Relaxed structures from a DFT study of Al(N(CH3)2)I2 adsorbed on Al-terminated θ-CuAl2(001)

They can include metastable forms and reference structures, such as a clean host or a free molecule. Learned potentials proposed many of the starting structures, and made any amorphous part.

A slab (Al65C2Cu24H6I2N), relaxed in rev-vdW-DF2 with the first 48 atoms held:
100
Lattice="12.0884 0 0 0 12.0884 0 0 0 25" pbc="T T F"
Al 3.979 0.957 6
Al 10.023 0.957 6
Al 0.957 2.065 6
Al 7.001 2.065 6
Al 5.088 3.979 6
Al 11.132 3.979 6
Al 2.065 5.088 6
Al 8.11 5.088 6
Al 3.979 7.001 6
Al 10.023 7.001 6
Al 0.957 8.11 6
Al 7.001 8.11 6
Al 5.088 10.023 6
Al 11.132 10.023 6
Al 2.065 11.132 6
Al 8.11 11.132 6
Cu 0 0 7.218
Cu 6.044 0 7.218
Cu 3.022 3.022 7.218
Cu 9.066 3.022 7.218
Cu 0 6.044 7.218
Cu 6.044 6.044 7.218
Cu 3.022 9.066 7.218
Cu 9.066 9.066 7.218
Al 2.065 0.957 8.435
Al 8.11 0.957 8.435
Al 5.088 2.065 8.435
Al 11.132 2.065 8.435
Al 0.957 3.979 8.435
Al 7.001 3.979 8.435
Al 3.979 5.088 8.435
Al 10.023 5.088 8.435
Al 2.065 7.001 8.435
Al 8.11 7.001 8.435
Al 5.088 8.11 8.435
Al 11.132 8.11 8.435
Al 0.957 10.023 8.435
Al 7.001 10.023 8.435
Al 3.979 11.132 8.435
Al 10.023 11.132 8.435
Cu 0 0 9.653
Cu 6.044 0 9.653
Cu 3.022 3.022 9.653
Cu 9.066 3.022 9.653
Cu 0 6.044 9.653
Cu 6.044 6.044 9.653
Cu 3.022 9.066 9.653
Cu 9.066 9.066 9.653
Al 3.97 0.962 10.82
Al 10.018 0.953 10.824
Al 0.964 2.078 10.838
Al 6.992 2.076 10.814
Al 5.098 3.955 10.814
Al 11.162 3.971 10.803
Al 2.061 5.085 10.807
Al 8.125 5.101 10.814
Al 3.964 6.989 10.799
Al 10.018 6.994 10.823
Al 0.932 8.142 10.797
Al 6.986 8.127 10.815
Al 5.095 10.023 10.823
Al 11.139 10.031 10.813
Al 2.085 11.167 10.807
Al 8.127 11.151 10.814
Cu 0.018 0.034 12.11
Cu 6.065 0.005 12.119
Cu 9.066 3.034 12.1
Cu 0.006 6.047 12.14
Cu 6.064 6.044 12.121
Cu 3.028 9.101 12.114
Cu 9.064 9.085 12.119
Cu 2.977 3.027 12.19
Al 11.251 2.234 12.987
Al 2.119 7.045 13.045
Al 8.16 0.947 13.116
Al 5.099 2.065 13.127
Al 6.963 3.925 13.103
Al 9.971 5.126 13.092
Al 3.989 5.157 13.05
Al 8.144 6.996 13.11
Al 5.113 8.136 13.099
Al 11.16 8.175 13.092
Al 0.927 10.027 13.1
Al 6.966 9.99 13.098
Al 3.951 11.212 13.077
Al 10.018 11.178 13.115
Al 2.062 0.925 13.241
Al 1.275 4.364 13.437
Al 11.944 2.838 15.406
N 1.124 4.348 15.448
H 11.635 5.793 15.524
H 2.958 3.281 15.708
H 1.183 6.446 15.824
H 3.045 5.035 16.043
C 0.514 5.585 16.003
C 2.419 4.132 16.143
I 1.271 0.746 16.155
I 9.931 3.226 16.918
H 0.35 5.478 17.087
H 2.255 3.934 17.216

A slab (Al65C2Cu24H6I2N), relaxed in rev-vdW-DF2 with the first 48 atoms held:
100
Lattice="12.0884 0 0 0 12.0884 0 0 0 25" pbc="T T F"
Al 3.979 0.957 6
Al 10.023 0.957 6
Al 0.957 2.065 6
Al 7.001 2.065 6
Al 5.088 3.979 6
Al 11.132 3.979 6
Al 2.065 5.088 6
Al 8.11 5.088 6
Al 3.979 7.001 6
Al 10.023 7.001 6
Al 0.957 8.11 6
Al 7.001 8.11 6
Al 5.088 10.023 6
Al 11.132 10.023 6
Al 2.065 11.132 6
Al 8.11 11.132 6
Cu 0 0 7.218
Cu 6.044 0 7.218
Cu 3.022 3.022 7.218
Cu 9.066 3.022 7.218
Cu 0 6.044 7.218
Cu 6.044 6.044 7.218
Cu 3.022 9.066 7.218
Cu 9.066 9.066 7.218
Al 2.065 0.957 8.435
Al 8.11 0.957 8.435
Al 5.088 2.065 8.435
Al 11.132 2.065 8.435
Al 0.957 3.979 8.435
Al 7.001 3.979 8.435
Al 3.979 5.088 8.435
Al 10.023 5.088 8.435
Al 2.065 7.001 8.435
Al 8.11 7.001 8.435
Al 5.088 8.11 8.435
Al 11.132 8.11 8.435
Al 0.957 10.023 8.435
Al 7.001 10.023 8.435
Al 3.979 11.132 8.435
Al 10.023 11.132 8.435
Cu 0 0 9.653
Cu 6.044 0 9.653
Cu 3.022 3.022 9.653
Cu 9.066 3.022 9.653
Cu 0 6.044 9.653
Cu 6.044 6.044 9.653
Cu 3.022 9.066 9.653
Cu 9.066 9.066 9.653
Al 10.004 0.94 10.808
Al 0.94 2.083 10.798
Al 6.984 2.062 10.803
Al 5.101 3.943 10.798
Al 11.136 3.965 10.812
Al 2.07 5.081 10.822
Al 8.107 5.081 10.839
Al 3.959 6.971 10.794
Al 10.002 6.982 10.812
Al 0.943 8.113 10.813
Al 6.997 8.105 10.807
Al 5.112 9.996 10.786
Al 11.142 10.007 10.818
Al 8.109 11.141 10.83
Al 2.104 11.154 10.815
Al 4.003 0.975 10.887
Cu 3.047 3 12.146
Cu 9.067 3.023 12.121
Cu 6.053 6.011 12.117
Cu 12.085 6.03 12.12
Cu 3.017 9.044 12.103
Cu 9.069 9.067 12.123
Cu 12.074 12.066 12.108
Cu 6.012 0.003 12.181
Al 2.084 0.859 12.995
Al 6.883 3.827 13.044
Al 8.129 0.945 13.099
Al 11.153 2.065 13.11
Al 0.914 3.926 13.094
Al 3.936 5.131 13.057
Al 9.983 5.125 13.102
Al 2.077 6.971 13.115
Al 8.127 6.981 13.115
Al 5.107 8.08 13.082
Al 11.148 8.111 13.109
Al 6.966 9.946 13.084
Al 0.911 9.961 13.088
Al 9.975 11.172 13.106
Al 4.057 10.953 13.193
Al 5.007 1.995 13.416
Al 3.096 0.562 15.37
N 4.629 1.775 15.408
H 3.337 3.473 15.548
H 6.192 0.342 15.669
H 5.073 3.818 15.834
H 6.654 2.038 16.009
C 4.261 3.088 16.004
C 5.848 1.289 16.106
I 3.973 10.28 16.133
I 1.212 1.249 16.955
H 4.094 2.987 17.088
H 5.646 1.129 17.178

A slab (Al65C2Cu24H6I2N), relaxed in rev-vdW-DF2 with the first 48 atoms held:
100
Lattice="12.0884 0 0 0 12.0884 0 0 0 25" pbc="T T F"
Al 3.979 0.957 6
Al 10.023 0.957 6
Al 0.957 2.065 6
Al 7.001 2.065 6
Al 5.088 3.979 6
Al 11.132 3.979 6
Al 2.065 5.088 6
Al 8.11 5.088 6
Al 3.979 7.001 6
Al 10.023 7.001 6
Al 0.957 8.11 6
Al 7.001 8.11 6
Al 5.088 10.023 6
Al 11.132 10.023 6
Al 2.065 11.132 6
Al 8.11 11.132 6
Cu 0 0 7.218
Cu 6.044 0 7.218
Cu 3.022 3.022 7.218
Cu 9.066 3.022 7.218
Cu 0 6.044 7.218
Cu 6.044 6.044 7.218
Cu 3.022 9.066 7.218
Cu 9.066 9.066 7.218
Al 2.065 0.957 8.435
Al 8.11 0.957 8.435
Al 5.088 2.065 8.435
Al 11.132 2.065 8.435
Al 0.957 3.979 8.435
Al 7.001 3.979 8.435
Al 3.979 5.088 8.435
Al 10.023 5.088 8.435
Al 2.065 7.001 8.435
Al 8.11 7.001 8.435
Al 5.088 8.11 8.435
Al 11.132 8.11 8.435
Al 0.957 10.023 8.435
Al 7.001 10.023 8.435
Al 3.979 11.132 8.435
Al 10.023 11.132 8.435
Cu 0 0 9.653
Cu 6.044 0 9.653
Cu 3.022 3.022 9.653
Cu 9.066 3.022 9.653
Cu 0 6.044 9.653
Cu 6.044 6.044 9.653
Cu 3.022 9.066 9.653
Cu 9.066 9.066 9.653
Al 3.97 0.946 10.814
Al 10.031 0.944 10.838
Al 0.948 2.06 10.82
Al 6.996 2.069 10.824
Al 11.151 3.944 10.807
Al 5.105 3.96 10.814
Al 2.073 5.087 10.823
Al 8.116 5.078 10.813
Al 3.964 6.984 10.815
Al 9.998 6.968 10.796
Al 0.941 8.122 10.799
Al 6.996 8.116 10.823
Al 5.103 10.009 10.814
Al 11.127 10.025 10.807
Al 8.14 11.139 10.803
Al 2.075 11.156 10.815
Cu 3.043 3.017 12.119
Cu 9.083 2.987 12.111
Cu 0.006 6.009 12.114
Cu 6.042 6.025 12.119
Cu 3.041 9.067 12.121
Cu 9.072 9.063 12.139
Cu 6.045 12.076 12.101
Cu 12.043 12.083 12.191
Al 8.23 0.786 12.986
Al 11.184 8.066 13.045
Al 0.965 9.952 13.05
Al 2.078 0.957 13.127
Al 5.137 2.075 13.116
Al 0.928 3.898 13.077
Al 6.995 3.932 13.115
Al 3.944 5.12 13.098
Al 9.994 5.083 13.1
Al 8.138 6.935 13.091
Al 2.091 6.974 13.099
Al 5.121 8.114 13.11
Al 6.949 9.984 13.091
Al 3.941 11.186 13.103
Al 11.128 2.097 13.243
Al 10.338 10.748 13.435
Al 8.921 0.182 15.407
N 10.187 10.76 15.446
H 8.608 9.316 15.516
H 12.021 11.825 15.709
H 10.244 8.662 15.818
C 9.575 9.522 15.998
H 0.018 10.07 16.043
C 11.481 10.974 16.144
I 10.338 2.274 16.154
I 6.908 11.885 16.92
H 9.409 9.627 17.082
H 11.315 11.171 17.216

A slab (Al65C2Cu24H6I2N), relaxed in rev-vdW-DF2 with the first 48 atoms held:
100
Lattice="12.0884 0 0 0 12.0884 0 0 0 25" pbc="T T F"
Al 3.979 0.957 6
Al 10.023 0.957 6
Al 0.957 2.065 6
Al 7.001 2.065 6
Al 5.088 3.979 6
Al 11.132 3.979 6
Al 2.065 5.088 6
Al 8.11 5.088 6
Al 3.979 7.001 6
Al 10.023 7.001 6
Al 0.957 8.11 6
Al 7.001 8.11 6
Al 5.088 10.023 6
Al 11.132 10.023 6
Al 2.065 11.132 6
Al 8.11 11.132 6
Cu 0 0 7.218
Cu 6.044 0 7.218
Cu 3.022 3.022 7.218
Cu 9.066 3.022 7.218
Cu 0 6.044 7.218
Cu 6.044 6.044 7.218
Cu 3.022 9.066 7.218
Cu 9.066 9.066 7.218
Al 2.065 0.957 8.435
Al 8.11 0.957 8.435
Al 5.088 2.065 8.435
Al 11.132 2.065 8.435
Al 0.957 3.979 8.435
Al 7.001 3.979 8.435
Al 3.979 5.088 8.435
Al 10.023 5.088 8.435
Al 2.065 7.001 8.435
Al 8.11 7.001 8.435
Al 5.088 8.11 8.435
Al 11.132 8.11 8.435
Al 0.957 10.023 8.435
Al 7.001 10.023 8.435
Al 3.979 11.132 8.435
Al 10.023 11.132 8.435
Cu 0 0 9.653
Cu 6.044 0 9.653
Cu 3.022 3.022 9.653
Cu 9.066 3.022 9.653
Cu 0 6.044 9.653
Cu 6.044 6.044 9.653
Cu 3.022 9.066 9.653
Cu 9.066 9.066 9.653
Al 3.944 0.938 10.767
Al 9.996 0.914 10.783
Al 0.97 2.04 10.839
Al 6.985 2.063 10.827
Al 5.086 3.968 10.824
Al 11.153 3.954 10.791
Al 2.077 5.104 10.811
Al 8.123 5.105 10.809
Al 3.967 7.002 10.821
Al 10.027 7.005 10.834
Al 0.948 8.148 10.787
Al 7.003 8.13 10.813
Al 5.101 10.031 10.834
Al 2.039 11.13 10.837
Al 8.112 11.127 10.793
Al 11.149 10.045 10.863
Cu 12.081 -0.001 12.142
Cu 9.034 3.005 12.116
Cu 6.033 6.052 12.126
Cu 12.086 6.059 12.12
Cu 3.065 9.09 12.103
Cu 9.114 9.074 12.147
Cu 6.018 12.079 12.133
Cu 2.989 2.996 12.161
Al 8.209 0.811 13.037
Al 11.112 2.096 13.032
Al 11.301 8.227 13.043
Al 3.782 11.341 13.022
Al 5.102 2.092 13.076
Al 0.883 3.964 13.055
Al 6.949 3.952 13.097
Al 9.987 5.098 13.088
Al 3.901 5.156 13.082
Al 8.139 6.97 13.103
Al 2.063 7.053 13.126
Al 5.168 8.182 13.096
Al 7.045 10.029 13.14
Al 1.141 10.098 13.303
Al 10.107 11.073 13.342
Al 1.824 1.139 13.482
N 1.683 1.065 15.507
Al 1.314 11.198 15.592
H 3.793 0.745 15.685
H 11.767 1.759 15.78
H 3.269 2.45 15.86
C 3.011 1.402 16.093
H 0.941 2.989 16.063
I 10.682 10.976 16.101
C 0.683 1.923 16.191
H 2.993 1.271 17.186
H 0.662 1.694 17.27
I 2.479 10.2 17.626

A slab (Al65C2Cu24H6I2N), relaxed in rev-vdW-DF2 with the first 48 atoms held:
100
Lattice="12.0884 0 0 0 12.0884 0 0 0 25" pbc="T T F"
Al 3.979 0.957 6
Al 10.023 0.957 6
Al 0.957 2.065 6
Al 7.001 2.065 6
Al 5.088 3.979 6
Al 11.132 3.979 6
Al 2.065 5.088 6
Al 8.11 5.088 6
Al 3.979 7.001 6
Al 10.023 7.001 6
Al 0.957 8.11 6
Al 7.001 8.11 6
Al 5.088 10.023 6
Al 11.132 10.023 6
Al 2.065 11.132 6
Al 8.11 11.132 6
Cu 0 0 7.218
Cu 6.044 0 7.218
Cu 3.022 3.022 7.218
Cu 9.066 3.022 7.218
Cu 0 6.044 7.218
Cu 6.044 6.044 7.218
Cu 3.022 9.066 7.218
Cu 9.066 9.066 7.218
Al 2.065 0.957 8.435
Al 8.11 0.957 8.435
Al 5.088 2.065 8.435
Al 11.132 2.065 8.435
Al 0.957 3.979 8.435
Al 7.001 3.979 8.435
Al 3.979 5.088 8.435
Al 10.023 5.088 8.435
Al 2.065 7.001 8.435
Al 8.11 7.001 8.435
Al 5.088 8.11 8.435
Al 11.132 8.11 8.435
Al 0.957 10.023 8.435
Al 7.001 10.023 8.435
Al 3.979 11.132 8.435
Al 10.023 11.132 8.435
Cu 0 0 9.653
Cu 6.044 0 9.653
Cu 3.022 3.022 9.653
Cu 9.066 3.022 9.653
Cu 0 6.044 9.653
Cu 6.044 6.044 9.653
Cu 3.022 9.066 9.653
Cu 9.066 9.066 9.653
Al 3.947 0.913 10.766
Al 10.014 0.956 10.818
Al 0.936 2.083 10.797
Al 6.986 2.073 10.814
Al 5.096 3.965 10.798
Al 11.126 3.965 10.818
Al 2.107 5.128 10.766
Al 8.091 5.095 10.84
Al 9.983 6.981 10.782
Al 6.974 8.117 10.774
Al 5.079 9.991 10.817
Al 11.148 9.997 10.776
Al 8.133 11.148 10.8
Al 3.996 7.049 10.911
Al 0.96 8.101 10.864
Al 2.059 11.097 10.866
Cu 12.086 0.029 12.116
Cu 3.011 2.997 12.084
Cu 9.047 3.034 12.141
Cu 12.029 6.029 12.089
Cu 9.064 9.073 12.08
Cu 6.073 12.073 12.105
Cu 6.019 6.045 12.159
Cu 2.979 9.014 12.361
Al 3.923 5.069 13.036
Al 6.94 9.922 12.982
Al 2.095 0.938 13.07
Al 8.175 0.899 13.088
Al 5.042 2.011 13.11
Al 11.164 2.125 13.101
Al 6.896 3.881 13.084
Al 0.941 3.964 13.072
Al 9.911 5.177 13.081
Al 8.064 7.066 13.135
Al 11.069 8.079 13.105
Al 0.737 10.015 13.115
Al 10.027 11.127 13.107
Al 3.985 11.221 13.073
Al 1.964 6.775 13.174
Al 5.154 8.039 13.392
Al 2.825 8.887 14.855
N 4.601 8.195 15.351
H 4.109 6.136 15.625
H 5.37 10.182 15.582
I 1.152 7.057 15.996
H 5.764 6.594 16.131
C 4.709 6.921 16.105
H 6.471 8.884 16.121
C 5.415 9.203 16.081
I 2.152 10.932 16.33
H 4.351 7.047 17.14
H 5.035 9.323 17.109
